Relaxed structures: amorphous Sn14As5Se72Te9

A learned potential made each cell by melting and quenching, and DFT then relaxed it at 0 K.

A cell of the glass, with its volume free (As4Se71Sn14Te9), relaxed in r2SCAN+rVV10:
98
Lattice="14.4903 0 0 0 14.4903 0 0 0 14.4903" pbc="T T T"
Sn 9.655 2.162 0.129
Se 7.427 12.334 0.426
Se 0.761 12.861 0.641
Se 8.006 7.03 0.779
Se 12.955 12.054 0.892
Se 12.293 7.72 0.953
Se 10.252 10.341 1.043
Se 2.394 2.493 1.188
Sn 7.726 9.644 1.207
Se 5.378 13.097 1.348
Se 13.191 3.066 1.826
Se 0.842 4.022 2.033
Se 2.936 7.689 2.007
Se 2.235 0.683 2.66
Se 9.802 1.975 2.699
Te 12.763 13.824 2.657
Se 9.213 14.208 2.9
Se 8.048 6.232 2.975
Se 5.863 2.34 3.076
Se 3.306 10.977 3.163
Sn 6.642 14.402 3.193
Se 1.701 9.219 3.26
Se 10.135 5.268 3.46
Se 13.934 6.648 3.538
Se 4.646 7.117 3.574
Se 7.518 10.198 3.71
Sn 5.114 9.56 4.302
Se 14.374 12.862 4.463
Te 3.371 1.551 4.846
Sn 11.666 6.914 4.752
Se 10.977 9.351 4.996
Te 7.278 3.175 5.181
Te 14.349 4.679 5.292
Se 5.733 13.143 5.259
Se 2.059 5.973 5.438
Se 12.328 1.786 5.593
Se 10.374 12.766 5.937
Se 7.413 7.315 6.031
Sn 12.72 13.753 6.174
Se 1.56 1.087 6.589
Se 2.544 9.954 6.826
Se 2.388 12.322 6.793
Se 12.545 5.668 6.879
Sn 9.263 8.925 6.861
Se 4.854 9.553 6.854
Te 5.67 2.062 7.113
Se 3.021 4.523 7.135
Se 6.751 14.223 7.078
Se 13.852 10.366 7.382
Se 10.909 1.943 7.46
Se 8.7 4.534 7.551
Se 1.124 3.272 7.663
Se 7.987 10.967 7.718
Se 6.929 6.105 7.988
Te 10.118 12.231 8.445
Se 0.736 6.759 8.748
Se 10.534 7.737 8.728
Se 13.024 13.805 8.712
Sn 0.772 12.337 8.83
Se 2.826 7.67 9.238
Sn 12.6 9.254 9.242
Te 12.428 2.316 9.548
Se 8.713 1.066 9.702
Sn 8.882 3.594 9.995
Se 1.932 14.465 9.979
Se 11.274 4.49 10.315
Se 4.093 5.926 10.275
As 7.645 8.808 10.34
Se 5.32 2.403 10.5
Se 13.796 7.332 10.521
Se 5.303 9.577 10.562
Se 1.254 10.604 10.661
Se 11.953 10.986 11.027
Se 6.704 4.372 11.113
Te 1.852 4.39 11.477
Se 5.605 13.43 11.558
Se 8.641 10.552 11.783
Sn 7.851 0.15 11.954
Se 7.598 7.088 12.037
As 2.567 12.058 12.072
Se 1.166 13.977 12.176
Te 3.611 2.359 12.31
Se 14.249 2.847 12.387
Sn 4.938 7.506 12.392
Sn 6.315 11.204 12.61
Se 9.95 13.318 12.712
Se 2.34 7.972 12.903
Se 12.883 9.952 12.918
Se 11.259 0.719 13.227
As 10.922 8.826 13.802
Se 7.277 1.7 13.9
Se 10.242 4.539 13.935
As 2.371 5.854 13.911
Sn 12.781 4.195 14.027
Se 13.693 6.573 13.952
Se 4.693 5.578 14.192
Se 5.334 9.515 14.316
Se 2.095 11.172 14.296

A cell of the glass, with its volume free (As6Se73Sn14Te9), relaxed in r2SCAN+rVV10:
102
Lattice="14.7426 0 0 0 14.7426 0 0 0 14.7426" pbc="T T T"
As 1.467 4.591 0.06
Se 1.896 9.6 0.171
Se 11.513 4.092 0.372
Se 5.269 6.173 0.5
Se 5.245 12.174 0.487
Se 11.042 7.784 0.635
Se 12.756 11.417 0.566
Se 14.411 6.14 0.665
Sn 4.754 14.672 0.766
Se 9.273 4.076 1.005
As 1.262 11.464 1.542
Se 9.511 13.504 1.521
Sn 8.878 6.599 1.647
Sn 1.015 7.923 1.917
Sn 11.654 0.079 2.031
Se 6.742 1.017 2.003
Se 2.647 0.767 2.053
Se 5.481 3.018 2.093
Se 4.745 7.849 2.153
Sn 12.095 9.52 2.184
Te 8.505 9.744 2.258
Sn 12.527 3.957 2.738
Se 3.201 11.554 3.001
Se 13.566 13.406 2.975
Se 0.333 3.947 3.18
Se 2.97 6.957 3.342
Se 6.587 12.743 3.425
Se 3.715 2.356 3.469
Se 14.215 9.075 3.587
Se 6.545 10.385 3.726
Se 11.418 1.911 3.824
Se 10.409 10.25 3.943
Se 11.587 5.99 4.058
Se 7.837 6.403 4.066
Se 2.196 13.195 4.351
Se 8.283 13.117 5.032
Se 0.423 2.524 5.086
Te 8.99 4.41 5.087
Se 6.967 2.775 5.416
Te 13.449 14.206 5.417
Se 0.776 6.61 6.062
Sn 12.958 6.444 6.17
Te 3.666 9.267 6.295
As 1.673 11.872 6.284
Se 13.965 11.964 6.406
Se 3.996 3.997 6.545
Se 5.465 7.439 6.546
Se 10.124 0.143 6.649
Se 12.227 8.885 6.571
As 6.644 12.235 6.616
Sn 1.433 4.246 6.761
Sn 7.828 1.158 7.199
Se 2.396 13.818 7.464
Se 5.865 14.309 7.564
Se 4.738 5.639 8.027
Se 12.254 5.01 8.14
Se 8.971 7.756 8.196
Se 8.223 11.36 8.206
Se 11.513 1.052 8.314
Se 4.462 10.566 8.359
Se 8.45 5.518 8.61
Sn 6.773 9.217 8.569
Se 12.584 9.156 8.848
Se 0.01 10.225 9.113
Se 0.862 3.836 9.231
As 14.216 5.872 9.31
Se 7.783 2.283 9.498
Se 2.02 12.999 9.637
Se 4.182 1.651 9.679
Se 11.153 14.325 10.129
Se 2.526 7.54 10.284
Se 14.721 13.932 10.374
Se 6.078 13.25 10.813
Te 4.54 3.812 10.93
Se 1.012 9.328 10.972
Sn 9.474 1.244 11.145
Sn 8.742 4.864 11.109
Se 11.433 7.284 11.129
Te 6.653 8.316 11.196
Te 9.616 10.314 11.326
Se 10.802 3.359 11.562
Se 13.416 5.985 11.639
Se 11.895 11.446 11.611
Sn 3.974 14.586 11.596
Se 0.936 0.553 12.058
Te 14.187 2.675 12.087
Se 4.797 9.702 12.209
Se 6.661 3.859 12.367
Se 1.589 4.904 12.436
Se 3.093 6.853 12.426
Se 9.735 6.706 12.629
Se 2.605 12.454 12.669
Sn 6.201 11.776 12.877
Te 13.343 10.085 13.199
Se 8.463 0.487 13.367
Se 4.404 1.457 13.528
Se 8.538 10.912 13.57
As 10.237 13.675 13.948
Se 12.222 0.395 14.34
Se 14.584 2.757 14.598
Se 7.099 7.444 14.575
Se 1.463 13.218 14.571

A cell of the glass, with its volume free (As4Se71Sn14Te9), relaxed in r2SCAN+rVV10:
98
Lattice="14.6929 0 0 0 14.6929 0 0 0 14.6929" pbc="T T T"
Se 12.127 6.885 0.16
Se 13.819 1.166 0.394
Se 1.34 5.638 0.718
Se 6.37 7.648 0.922
Se 7.769 14.399 1.318
Se 2.981 7.203 1.39
Se 10.791 2.778 1.482
Se 5.041 3.193 1.707
Se 11.835 13.803 1.651
Se 8.537 7.874 1.816
Sn 2.664 12.995 1.832
Sn 5.037 5.733 1.992
Se 11.485 10.204 2.072
As 1.846 2.485 2.159
Se 14.101 2.699 2.224
Se 8.968 3.995 2.265
Se 0.464 11.755 2.395
Se 5.098 10.178 2.567
Se 9.432 11.157 2.606
Se 10.032 13.476 3.073
Se 4.754 12.449 3.221
Se 2.603 0.557 3.362
Sn 13.848 13.856 3.515
Se 8.3 2.674 4.104
Se 11.887 6.249 4.079
Se 2.438 3.842 4.165
Se 1.232 5.823 4.22
Sn 12.263 10.171 4.547
Se 5.188 5.832 4.574
Te 13.643 4.632 4.833
Se 7.061 7.24 4.888
Se 14.464 8.846 4.972
Sn 5.727 9.418 4.957
Te 12.253 1.439 5.196
Se 12.529 12.501 5.39
Se 7.446 11.204 5.538
Se 10.25 9.035 5.787
Se 8.359 4.146 5.893
Te 1.298 14.394 6.249
Se 14.571 1.782 6.323
Se 11.441 7.099 6.293
Se 3.843 9.122 6.705
Se 0.365 10.211 6.779
Se 10.487 4.158 6.934
Se 4.395 13.458 6.975
Se 10.863 1.853 7.288
Se 8.584 14.139 7.267
Te 5.432 3.787 7.479
Sn 6.669 12.479 7.617
Se 3.042 3.72 7.739
Se 5.087 7.444 7.903
Te 10.217 12.301 8.166
Se 1.387 6.883 8.274
Se 0.326 13.194 8.315
As 3.991 0.623 8.473
Se 6.18 1.575 8.712
Se 13.28 3.882 8.699
Te 14.141 9.127 8.901
Te 8.691 6.483 9.008
Se 11.654 14.008 9.422
Se 7.032 4.664 9.546
As 3.499 6.607 9.491
Se 11.858 10.14 9.695
Se 6.609 10.929 9.694
Sn 14.501 5.758 10.004
Se 9.99 3.021 10.458
Sn 1.452 13.809 10.529
Se 12.354 2.934 10.654
Se 3.934 14.371 10.728
Se 3.583 8.627 10.802
Sn 9.892 0.475 10.928
Se 7.992 8.085 10.868
As 8.469 11.816 10.948
Se 7.587 14.08 10.996
Se 12.546 6.908 11.249
Se 0.772 11.496 11.424
Se 1.196 4.21 11.467
Se 14.6 0.796 11.716
Sn 12.558 11.623 11.812
Se 1.678 8.257 12.137
Se 4.32 3.097 12.184
Se 8.442 6.566 12.635
Se 4.75 5.349 12.832
Sn 2.243 5.926 13.037
Se 12.284 5.389 13.052
Se 7.831 10.981 13.206
Se 10.978 14.595 13.163
Se 8.074 2.909 13.289
Se 10.098 10.454 13.614
Te 1.305 1.717 13.734
Se 13.648 9.742 13.807
Sn 5.775 2.249 14.133
Te 0.421 11.771 14.114
Se 2.539 14.192 14.066
Sn 9.832 7.947 14.267
Se 2.845 11.059 14.541
Se 5.808 14.463 14.57
Sn 9.388 1.196 14.687

A cell of the glass, with its volume free (As6Se73Sn14Te9), relaxed in r2SCAN+rVV10:
102
Lattice="14.7289 0 0 0 14.7289 0 0 0 14.7289" pbc="T T T"
Sn 12.053 10.537 0.215
Te 0.104 0.842 0.341
Te 5.779 12.522 0.33
Se 7.895 13.918 0.358
Sn 11.541 6.385 0.493
Se 5.565 2.717 0.812
As 7.856 5.325 0.753
Se 13.144 8.294 0.893
Se 5.763 8.708 0.999
Se 1.131 5.563 1.144
Se 1.01 11.198 1.643
Se 3.519 8.62 1.839
Sn 7.067 0.979 1.992
Se 6.499 10.671 2.024
Se 1.844 14.722 1.997
Se 3.306 10.991 2.052
Se 13.193 2.343 2.602
Se 11.29 5.147 2.702
Se 9.288 8.856 2.718
Se 11.86 11.374 2.711
Sn 0.666 3.663 2.835
Se 2.67 2.066 2.887
Se 12.999 13.358 3.235
Se 8.859 2.268 3.368
Se 3.776 5.006 3.362
Se 5.518 0.012 3.791
Se 10.417 0.51 3.808
Sn 0.387 12.054 4.008
Sn 10.479 7.07 4.156
Se 6.977 12.909 4.151
Te 5.934 4.055 4.379
Se 9.152 10.534 4.428
Se 3.246 6.957 4.621
Te 6.687 6.706 4.948
Se 2.474 13.336 4.914
Se 0.201 4.66 5.138
Se 14.514 8.226 5.052
Sn 13.162 2.788 5.176
Sn 8.888 14.037 5.534
Se 3.949 10.011 5.588
Se 8.905 5.826 5.784
Se 14.199 0.584 5.915
Se 14.723 10.391 5.949
Se 7.718 9.737 6.123
Te 12.281 7.711 6.167
Se 3.552 2.487 6.683
Se 3.155 12.011 6.72
Se 11.32 3.362 6.832
Se 7.539 1.047 6.855
Se 3.076 6.227 6.93
As 11.092 10.747 6.938
Se 5.881 14.051 7.287
Sn 1.257 1.617 7.436
Se 9.979 12.879 7.544
Sn 3.674 8.575 7.724
Se 9.438 9.121 7.672
As 11.755 1.408 8.234
Sn 4.652 1.146 8.594
Se 0.061 3.595 8.586
Se 5.928 9.238 8.737
Te 1.671 14.097 9.005
Se 9.225 5.927 9.126
Se 12.075 10.307 9.106
Se 1.817 9.613 9.198
Te 13.826 12.198 9.175
Se 6.955 5.602 9.431
Se 9.721 1.87 9.512
Se 13.498 2.119 9.843
Se 6.579 2.183 9.973
Se 13.638 6.413 10.034
Se 5.073 12.64 10.207
Se 12.135 13.74 10.391
Se 2.994 1.167 10.543
Se 4.007 6.525 10.453
As 6.167 7.63 10.509
Te 8.789 11.506 10.535
Se 11.786 7.544 10.98
Se 7.107 13.26 11.234
Se 10.242 5.802 11.306
Sn 2.649 8.539 11.369
As 10.607 2.328 11.691
Te 4.913 3.079 11.66
Se 3.593 12.17 11.964
Se 8.521 3.39 12.378
Se 1.609 4.023 12.418
Sn 14.54 5.872 12.381
Se 8.834 9.789 12.413
Se 10.059 0.122 12.577
Sn 13.328 13.517 12.644
Se 0.85 0.017 12.743
Se 4.216 10.044 12.755
Se 13.777 11.06 13.141
Se 0.929 8.013 13.212
Se 6.358 5.703 13.562
Se 4.759 1.483 13.658
Se 12.628 4.695 13.662
Se 9.596 10.959 14.311
Se 11.728 14.726 14.259
Se 4.218 6.24 14.357
As 2.686 4.238 14.573
Se 9.192 3.443 14.661
Se 9.169 7.211 14.676

A cell of the glass, with its volume free (As4Se71Sn14Te9), relaxed in r2SCAN+rVV10:
98
Lattice="14.6553 0 0 0 14.6553 0 0 0 14.6553" pbc="T T T"
Te 9.699 14.623 0.137
Se 9.561 4.215 0.407
Se 5.117 5.915 0.441
Se 7.473 13.464 0.386
Se 11.693 9.592 0.827
Se 0.399 13.807 1.013
Sn 6.871 9.085 1.054
As 13.568 8.115 1.205
Se 5.828 2.805 1.318
Se 5.042 10.939 1.341
Se 12.51 5.939 1.504
Se 11.108 13.015 1.486
Se 2.223 7.321 1.59
Sn 6.367 0.414 2.077
Sn 8.033 3.454 2.346
Se 8.645 10.492 2.348
As 14.26 11.869 2.346
Se 5.854 7.053 2.366
Se 1.526 5.294 2.598
Se 4.123 14.374 2.945
Se 1.89 11.324 2.965
Se 12.069 2.009 3.224
Te 14.602 2.117 3.154
Te 9.925 8.561 3.351
Se 3.452 4.293 3.523
Sn 1.472 8.855 3.498
Se 13.563 8.662 3.573
Se 8.34 1.194 3.658
Sn 11.651 14.14 3.743
Te 5.162 10.577 3.833
Se 8.011 5.349 4.079
Se 13.881 13.035 4.393
Se 6.819 12.238 4.75
Se 9.994 4.475 5.102
Se 11.386 6.36 5.263
Se 2.884 7.892 5.422
Sn 5.15 14.127 5.403
Se 0.613 1.996 5.607
Se 9.143 9.291 5.711
Se 10.099 13.246 5.695
Te 5.998 2.203 5.767
Sn 3.056 4.572 6.085
Se 2.817 13.278 6.099
Se 0.489 4.194 6.461
Se 6.304 7.252 6.506
As 9.782 7.317 6.919
As 9.518 1.394 6.995
Se 11.913 1.577 6.98
Se 14.496 9.46 7.175
Se 11.593 12.305 7.204
Se 3.948 2.465 7.339
Te 2.433 9.591 7.259
Se 14.209 7.149 7.388
Se 5.087 5.526 7.484
Se 5.761 9.353 7.54
Se 6.375 14.259 7.819
Te 8.857 3.938 8.086
Se 2.935 13.345 8.421
Se 11.314 4.414 8.611
Se 10.905 8.614 8.615
Sn 12.207 14.345 8.717
Se 8.209 11.111 8.916
Se 8.922 0.239 9.042
Te 1.518 0.713 9.028
Se 6.174 12.281 9.148
Se 14.319 6.654 9.691
Sn 11.745 6.589 9.933
Sn 5.58 8.505 10.006
Se 3.128 7.669 10.145
Se 14.359 13.933 10.065
Se 2.918 4.031 10.449
Se 10.747 0.683 10.53
Se 7.292 6.687 10.512
Se 8.61 3.415 10.622
Se 9.526 12.03 10.637
Se 5.444 1.183 10.691
Se 6.243 3.404 10.682
Se 13.227 3.063 10.983
Se 3.598 5.935 11.694
Sn 0.889 3.604 11.933
Se 5.764 10.247 11.888
Se 14.265 9.344 12.054
Se 9.419 10.247 12.229
Se 11.054 6.766 12.395
Se 12.438 12.682 12.746
Se 4.965 0.629 12.93
Sn 11.897 10.072 12.971
Se 12.291 2.821 13.147
Se 0.51 5.866 13.079
Sn 6.987 6.484 13.15
Te 0.237 12.87 13.311
Se 7.958 3.939 13.407
Se 5.084 8.435 13.353
Se 1.255 1.741 13.666
Sn 12.758 5.302 13.691
Se 0.729 10.33 13.832
Se 3.562 2.169 13.988
Se 8.738 7.87 14.376

A cell of the glass, with its volume free (As6Se73Sn14Te9), relaxed in r2SCAN+rVV10:
102
Lattice="14.7525 0 0 0 14.7525 0 0 0 14.7525" pbc="T T T"
Sn 6.288 10.713 0.002
Se 8.665 11.658 0.121
Se 12.088 9.998 0.363
Se 6.436 8.199 0.654
As 2.199 4.594 0.822
Se 0.683 12.675 1.249
Se 12.698 2.672 1.423
As 0.804 10.295 1.383
Te 10.186 2.959 1.519
Se 0.861 6.516 1.526
Sn 4.778 14.016 1.603
Se 7.148 0.237 1.8
Se 8.489 8.204 1.788
Se 4.8 11.504 1.919
Se 1.039 2.812 1.978
Sn 8.64 12.962 2.345
Se 11.142 13.523 2.316
Te 12.423 8.605 2.508
Se 10.355 5.267 2.822
Se 4.818 2.79 3.39
Se 3.06 14.502 3.451
Se 1.839 10.29 3.571
Se 12.392 5.339 3.902
Sn 1.762 6.217 3.908
Se 4.36 6.346 3.85
Se 8.095 11.173 4.048
Se 1.392 3.625 4.217
Se 6.833 3.596 4.32
Se 5.136 8.485 4.338
Se 12.293 10.285 4.441
Se 14.425 13.833 4.749
Sn 11.845 13.942 4.717
As 4.602 0.876 4.895
Sn 14.629 11.278 4.883
Se 7.971 0.135 5.18
Se 11.443 1.642 5.196
Se 0.332 7.399 5.695
Se 9.692 8.398 5.843
Te 9.054 5.955 6.037
Sn 7.239 12.576 6.029
Se 4.705 12.114 6.13
Se 12.09 4.942 6.238
Se 2.806 1.326 6.464
Se 5.946 8.185 6.536
Se 6.166 3.62 6.601
Se 11.116 12.529 6.716
Sn 14.585 4.261 6.761
Se 2.451 4.77 6.866
Sn 7.587 1.522 7.293
As 2.139 7.092 7.309
Se 11.397 8.618 7.421
Se 0.19 10.689 7.371
As 11.404 1.436 7.616
Sn 4.973 10.211 7.825
Se 8.459 11.291 7.923
Se 14.589 1.935 7.951
Se 9.582 2.928 8.084
Se 10.088 14.163 8.1
Te 0.846 13.003 8.238
Se 8.443 6.573 8.493
Sn 4.073 1.334 8.702
Se 6.226 14.662 8.774
Se 10.578 7.124 9.179
Se 14.155 5.241 9.252
Se 0.781 7.132 9.328
Se 3.041 9.901 9.499
Se 6.758 10.958 9.506
Se 5.098 3.483 9.759
Se 2.723 12.188 9.882
Se 4.778 7.026 10.025
Te 0.98 2.771 10.073
Se 3.385 5.138 10.067
Se 2.359 0.513 10.392
Se 13.339 12.512 10.413
Se 12.639 14.744 10.387
Se 9.447 0.922 10.736
Te 13.052 9.204 10.975
Se 7.414 2.041 11.203
Se 7.841 7.361 11.727
Se 11.651 11.153 11.742
Se 0.656 9.807 11.789
Se 8.217 4.108 12.019
Se 12.148 3.356 12.164
As 5.494 7.539 12.338
Te 9.398 13.702 12.315
Se 8.514 9.498 12.428
Se 5.146 11.515 12.574
Sn 12.739 0.928 12.766
Se 5.639 13.791 12.889
Se 4.935 5.376 13.345
Se 10.721 6.482 13.396
Se 1.496 8.241 13.412
Te 0.181 12.799 13.441
Se 1.149 4.143 13.489
Se 0.38 0.599 13.565
Se 3.865 0.018 14.087
Se 10.749 0.044 14.173
Sn 13.397 4.208 14.2
Te 7.148 4.534 14.264
Se 12.874 6.694 14.415
Sn 9.946 8.714 14.453
Se 2.735 9.713 14.74
